Mg2LaPO2 (I4/mmm)

This crystal was modelled from Mg2ScPO2 (I4/mmm; itself a randomly generated crystal) by replacing Sc by La.

How was it computed?
PBEsol: plane-wave DFT (VASP), gave the structure
SevenNet-l3i5: machine-learned potential, relaxed for itself

Computing times, on virtual CPUs of a shared server
Method | k-points | One run
PBEsol (VASP) | 10×10×10 | 2.5 min on 1 CPU
r2SCAN (VASP) | 10×10×10 | 8.5 min on 1 CPU
SevenNet-l3i5 | n/a | under 1 s on 1 CPU
One run is the wall time to compute the 6-atom cell from scratch, at fixed geometry with those k-points, plus any analysis of its bands, orbitals and charges, which differs between methods.

A machine-learned potential finds that this structure, once disturbed, distorts and gains at least 53 meV per atom. The formation energy's elemental references include orthorhombic P.

Where are the atoms?
The crystal is tetragonal (I4/mmm). Its primitive cell in JSON:
{"lattice_angstrom": [[0.0, -4.0445, 0.0], [-4.0445, 0.0, 0.0], [2.0222, -2.0222, -5.975]], "species": ["O", "O", "Mg", "Mg", "P", "La"], "fractional": [[0.292, 0.708, 0.416], [0.708, 0.292, 0.584], [0.25, 0.25, 0.5], [0.75, 0.75, 0.5], [0.0, 0.0, 0.0], [0.5, 0.5, 0.0]]}

La has 2 O at 2.49 and 4 P at 2.86 Å; Mg has 4 O at 2.08 Å.

What is known of its stability?
At 0 K, SevenNet-l3i5 finds it unstable against strain.

What does the calculation predict?
Method | Formation energy (eV/atom) | Volume per atom (Å³)
PBEsol | −2.134 | 16.29
SevenNet-l3i5 | −2.070 | 16.67

It has no band gap in PBEsol.